Relaxed surfaces of PdAu3Mo7V (C2/m)

Miller indices refer to the conventional cell with roughly a = 8.9 Å, b = 6.3 Å, c = 13.6 Å, beta = 96.1°. A slab's termination, or an adsorbate's site, needn't be the most stable one. Unless it was free, the lattice is the bulk crystal's, which may come from another functional.

A (001) slab (6 Au, 14 Mo, 2 Pd and 2 V atoms), relaxed in RPBE:
24
Lattice="5.53 0 0 1.8991 5.1937 0 0 0 25.81" pbc="T T F"
Au 3.456 0.536 7.272
Au 1.691 3.062 7.272
Au 4.458 3.116 7.273
Pd 0.691 0.483 7.45
Mo 5.868 4.103 9.621
Mo 2.122 1.483 9.661
Mo 4.902 1.486 9.677
Mo 3.079 4.094 9.677
V 0.281 0.197 11.795
Mo 3.058 0.192 11.808
Mo 1.231 2.806 11.808
Mo 4.01 2.804 11.816
Mo 2.145 1.499 13.994
Mo 4.925 1.497 14.002
Mo 3.097 4.111 14.002
V 5.874 4.106 14.015
Mo 3.076 0.209 16.133
Mo 1.253 2.817 16.133
Mo 4.033 2.82 16.149
Mo 0.287 0.2 16.189
Pd 5.464 3.82 18.36
Au 1.697 1.187 18.537
Au 4.465 1.241 18.538
Au 2.699 3.767 18.538

A (001) slab with H added as an adsorbate (12 Au, 1 H, 28 Mo, 4 Pd and 4 V atoms), relaxed in RPBE with the first 24 atoms held:
49
Lattice="-3.631 5.1937 0 -7.4291 -5.1937 0 0 0 25.81" pbc="T T F"
Au -8.501 -2.077 6.023
Au -5.739 -2.132 6.022
Au -2.971 -2.077 6.023
Au -7.604 0.536 6.022
Au -2.074 0.536 6.022
Au -3.839 3.062 6.022
Pd -6.738 -4.711 6.2
Pd -4.839 0.483 6.2
Mo -8.057 -3.707 8.427
Mo -5.307 -3.71 8.411
Mo -9.88 -1.1 8.427
Mo -7.091 -1.091 8.371
Mo -4.35 -1.1 8.427
Mo -1.561 -1.091 8.371
Mo -6.158 1.486 8.427
Mo -3.408 1.483 8.411
V -7.148 -4.997 10.545
V -5.249 0.197 10.545
Mo -8.949 -2.39 10.566
Mo -6.199 -2.387 10.558
Mo -3.419 -2.39 10.566
Mo -8.002 0.192 10.558
Mo -2.472 0.192 10.558
Mo -4.299 2.806 10.558
Mo -5.284 -3.695 12.743
Mo -6.133 1.495 12.748
Mo -3.389 1.497 12.749
Mo -8.036 -3.702 12.755
Mo -9.866 -1.081 12.751
V -7.08 -1.085 12.765
Mo -4.328 -1.081 12.755
V -5.185 4.106 12.759
Mo -8.919 -2.369 14.888
Mo -6.17 -2.38 14.876
Mo -7.978 0.212 14.886
Mo -2.471 0.217 14.896
Mo -7.007 2.816 14.885
Mo -4.283 2.82 14.875
Mo -10.781 0.19 14.95
Mo -5.248 0.185 14.952
Pd -7.487 -1.363 17.102
Pd -5.589 3.817 17.17
Au -4.741 -1.424 17.278
Au -9.364 1.175 17.278
Au -3.816 1.173 17.276
Au -1.059 1.252 17.279
Au -2.816 3.751 17.29
Au -6.592 1.235 17.351
H -6.29 2.682 18.368

A (001) slab with H added as an adsorbate (12 Au, 1 H, 28 Mo, 4 Pd and 4 V atoms), relaxed in RPBE with the first 24 atoms held:
49
Lattice="-3.631 5.1937 0 -7.4291 -5.1937 0 0 0 25.81" pbc="T T F"
Au -8.501 -2.077 6.023
Au -5.739 -2.132 6.022
Au -2.971 -2.077 6.023
Au -7.604 0.536 6.022
Au -2.074 0.536 6.022
Au -3.839 3.062 6.022
Pd -6.738 -4.711 6.2
Pd -4.839 0.483 6.2
Mo -8.057 -3.707 8.427
Mo -5.307 -3.71 8.411
Mo -9.88 -1.1 8.427
Mo -7.091 -1.091 8.371
Mo -4.35 -1.1 8.427
Mo -1.561 -1.091 8.371
Mo -6.158 1.486 8.427
Mo -3.408 1.483 8.411
V -7.148 -4.997 10.545
V -5.249 0.197 10.545
Mo -8.949 -2.39 10.566
Mo -6.199 -2.387 10.558
Mo -3.419 -2.39 10.566
Mo -8.002 0.192 10.558
Mo -2.472 0.192 10.558
Mo -4.299 2.806 10.558
Mo -5.286 -3.696 12.741
Mo -3.391 1.495 12.75
Mo -8.034 -3.702 12.751
Mo -9.867 -1.081 12.751
V -7.08 -1.083 12.765
Mo -4.333 -1.081 12.753
V -1.554 -1.086 12.759
Mo -6.134 1.495 12.753
Mo -8.919 -2.369 14.883
Mo -6.172 -2.379 14.877
Mo -3.386 -2.367 14.877
Mo -7.985 0.214 14.877
Mo -2.463 0.212 14.879
Mo -4.278 2.808 14.879
Mo -7.158 -5.005 14.958
Mo -5.264 0.186 14.973
Pd -7.47 -1.357 17.098
Pd -1.947 -1.361 17.139
Au -5.748 -4.018 17.27
Au -4.729 -1.434 17.338
Au -6.601 1.245 17.338
Au -3.836 1.184 17.278
Au -1.074 1.272 17.286
Au -2.805 3.748 17.286
H -3.171 -2.217 18.206

A (001) slab with H added as an adsorbate (12 Au, 1 H, 28 Mo, 4 Pd and 4 V atoms), relaxed in RPBE with the first 24 atoms held:
49
Lattice="-3.631 5.1937 0 -7.4291 -5.1937 0 0 0 25.81" pbc="T T F"
Au -8.501 -2.077 6.023
Au -5.739 -2.132 6.022
Au -2.971 -2.077 6.023
Au -7.604 0.536 6.022
Au -2.074 0.536 6.022
Au -3.839 3.062 6.022
Pd -6.738 -4.711 6.2
Pd -4.839 0.483 6.2
Mo -8.057 -3.707 8.427
Mo -5.307 -3.71 8.411
Mo -9.88 -1.1 8.427
Mo -7.091 -1.091 8.371
Mo -4.35 -1.1 8.427
Mo -1.561 -1.091 8.371
Mo -6.158 1.486 8.427
Mo -3.408 1.483 8.411
V -7.148 -4.997 10.545
V -5.249 0.197 10.545
Mo -8.949 -2.39 10.566
Mo -6.199 -2.387 10.558
Mo -3.419 -2.39 10.566
Mo -8.002 0.192 10.558
Mo -2.472 0.192 10.558
Mo -4.299 2.806 10.558
Mo -8.037 -3.699 12.747
Mo -4.334 -1.081 12.749
Mo -8.914 1.499 12.748
Mo -3.384 1.499 12.746
Mo -9.852 -1.076 12.756
V -7.085 -1.09 12.757
V -1.555 -1.087 12.759
Mo -6.144 1.491 12.76
Mo -8.911 -2.368 14.892
Mo -6.182 -2.355 14.859
Mo -3.385 -2.365 14.895
Mo -10.776 0.196 14.921
Mo -8.027 0.212 14.948
Mo -5.254 0.2 14.933
Mo -2.462 0.207 14.907
Mo -4.266 2.828 14.864
Pd -5.574 3.781 17.116
Pd -7.456 -1.425 17.194
Au -5.737 -3.961 17.32
Au -4.693 -1.394 17.272
Au -6.614 1.217 17.282
Au -3.857 1.231 17.278
Au -1.098 1.202 17.313
Au -2.807 3.795 17.259
H -7.303 -2.948 18.254

A (001) slab with CO added as an adsorbate (12 Au, 1 C, 28 Mo, 1 O, 4 Pd and 4 V atoms), relaxed in RPBE with the first 24 atoms held:
50
Lattice="-3.631 5.1937 0 -7.4291 -5.1937 0 0 0 25.81" pbc="T T F"
Au -8.501 -2.077 6.023
Au -5.739 -2.132 6.022
Au -2.971 -2.077 6.023
Au -7.604 0.536 6.022
Au -2.074 0.536 6.022
Au -3.839 3.062 6.022
Pd -6.738 -4.711 6.2
Pd -4.839 0.483 6.2
Mo -8.057 -3.707 8.427
Mo -5.307 -3.71 8.411
Mo -9.88 -1.1 8.427
Mo -7.091 -1.091 8.371
Mo -4.35 -1.1 8.427
Mo -1.561 -1.091 8.371
Mo -6.158 1.486 8.427
Mo -3.408 1.483 8.411
V -7.148 -4.997 10.545
V -5.249 0.197 10.545
Mo -8.949 -2.39 10.566
Mo -6.199 -2.387 10.558
Mo -3.419 -2.39 10.566
Mo -8.002 0.192 10.558
Mo -2.472 0.192 10.558
Mo -4.299 2.806 10.558
Mo -5.284 -3.694 12.747
Mo -3.384 1.5 12.746
Mo -8.036 -3.699 12.751
Mo -9.865 -1.083 12.751
V -7.088 -1.089 12.767
Mo -4.329 -1.082 12.75
V -1.554 -1.087 12.76
Mo -6.133 1.5 12.751
Mo -7.145 -4.995 14.935
Mo -8.932 -2.378 14.912
Mo -6.172 -2.374 14.882
Mo -3.375 -2.36 14.901
Mo -7.98 0.213 14.882
Mo -5.247 0.198 14.927
Mo -2.45 0.205 14.895
Mo -4.28 2.822 14.896
Pd -7.504 -1.379 17.102
Au -4.75 -1.427 17.265
Au -9.363 1.185 17.287
Au -6.602 1.223 17.265
Au -3.838 1.182 17.253
Au -1.065 1.248 17.275
Au -2.826 3.764 17.275
Pd -1.974 -1.38 17.384
C -1.88 -1.311 19.338
O -1.86 -1.299 20.491

A (001) slab with CO added as an adsorbate (12 Au, 1 C, 28 Mo, 1 O, 4 Pd and 4 V atoms), relaxed in RPBE with the first 24 atoms held:
50
Lattice="-3.631 5.1937 0 -7.4291 -5.1937 0 0 0 25.81" pbc="T T F"
Au -8.501 -2.077 6.023
Au -5.739 -2.132 6.022
Au -2.971 -2.077 6.023
Au -7.604 0.536 6.022
Au -2.074 0.536 6.022
Au -3.839 3.062 6.022
Pd -6.738 -4.711 6.2
Pd -4.839 0.483 6.2
Mo -8.057 -3.707 8.427
Mo -5.307 -3.71 8.411
Mo -9.88 -1.1 8.427
Mo -7.091 -1.091 8.371
Mo -4.35 -1.1 8.427
Mo -1.561 -1.091 8.371
Mo -6.158 1.486 8.427
Mo -3.408 1.483 8.411
V -7.148 -4.997 10.545
V -5.249 0.197 10.545
Mo -8.949 -2.39 10.566
Mo -6.199 -2.387 10.558
Mo -3.419 -2.39 10.566
Mo -8.002 0.192 10.558
Mo -2.472 0.192 10.558
Mo -4.299 2.806 10.558
Mo -5.285 -3.691 12.75
Mo -6.135 1.494 12.74
Mo -3.386 1.498 12.745
Mo -8.031 -3.695 12.758
Mo -9.864 -1.084 12.752
V -7.08 -1.085 12.766
Mo -4.333 -1.083 12.753
V -1.557 -1.089 12.759
Mo -8.913 -2.363 14.892
Mo -6.149 -2.37 14.929
Mo -3.391 -2.361 14.899
Mo -10.78 0.194 14.933
Mo -7.983 0.211 14.869
Mo -2.459 0.208 14.89
Mo -4.295 2.807 14.882
Mo -5.241 0.186 14.956
Pd -7.527 -1.366 17.105
Pd -5.588 3.816 17.1
Au -9.369 1.16 17.27
Au -6.601 1.232 17.252
Au -3.834 1.21 17.262
Au -1.069 1.242 17.284
Au -2.839 3.763 17.285
Au -4.762 -1.428 17.444
C -4.581 -1.382 19.484
O -4.529 -1.38 20.632
